Relaxed structures from a DFT study of one Mn atom on free-standing graphene with a single C vacancy

They can include metastable forms and reference structures, such as a clean host or a free molecule. Learned potentials proposed many of the starting structures, and made any amorphous part.

A slab (C71Mn, net moment 1 μB), relaxed in r2SCAN+rVV10:
72
Lattice="14.7285 0 0 -7.3642 12.7552 0 0 0 14" pbc="T T F"
C 7.361 0 6.239
C 7.361 1.417 6.238
C 6.134 2.127 6.242
C 6.135 3.543 6.23
C 8.587 3.543 6.249
C 4.907 4.251 6.238
C 7.361 4.251 6.226
C 4.906 5.668 6.226
C 7.361 5.667 6.237
C 3.679 6.376 6.229
C 6.134 6.376 6.241
C -1.23 7.794 6.244
C 1.223 7.794 6.233
C 3.676 7.791 6.246
C -0.004 8.503 6.233
C 2.45 8.502 6.245
C -0.004 9.919 6.232
C -1.23 10.628 6.248
C 1.222 10.628 6.249
C -1.227 12.045 6.25
C 4.915 0.001 6.302
C 9.806 0.001 6.321
C 4.91 1.418 6.296
C 9.811 1.418 6.324
C 8.587 2.127 6.26
C 3.682 3.545 6.297
C 11.039 3.545 6.335
C 2.457 4.258 6.307
C 9.814 4.251 6.271
C 12.264 4.258 6.34
C -2.46 5.672 6.281
C -0.004 5.672 6.291
C 2.452 5.671 6.251
C 9.815 5.668 6.256
C -1.232 6.379 6.269
C 1.224 6.379 6.253
C 8.587 6.375 6.257
C 11.042 6.376 6.261
C -3.683 7.791 6.268
C 6.133 7.789 6.299
C 8.589 7.789 6.311
C -2.457 8.501 6.259
C 4.903 8.494 6.302
C 9.818 8.494 6.316
C -2.455 9.918 6.277
C 2.448 9.918 6.275
C 1.22 12.045 6.258
C 3.682 2.127 6.361
C 11.039 2.127 6.395
C -1.238 3.559 6.425
C 1.231 3.559 6.406
C -0.004 4.26 6.379
C 7.36 8.499 6.368
C -4.902 9.905 6.399
C 4.895 9.905 6.396
C -3.679 10.625 6.359
C 3.671 10.624 6.362
C -3.668 12.044 6.392
C 3.66 12.044 6.409
C 2.466 1.425 6.516
C 12.256 1.424 6.543
C 7.361 9.903 6.519
C 1.238 2.151 6.571
C 13.484 2.151 6.589
C 6.117 10.603 6.566
C 8.603 10.604 6.564
C -4.884 12.754 6.561
C 4.876 12.753 6.58
C -0.001 1.523 6.782
C -6.048 11.993 6.766
C 6.041 11.99 6.777
Mn 7.364 12.75 7.774
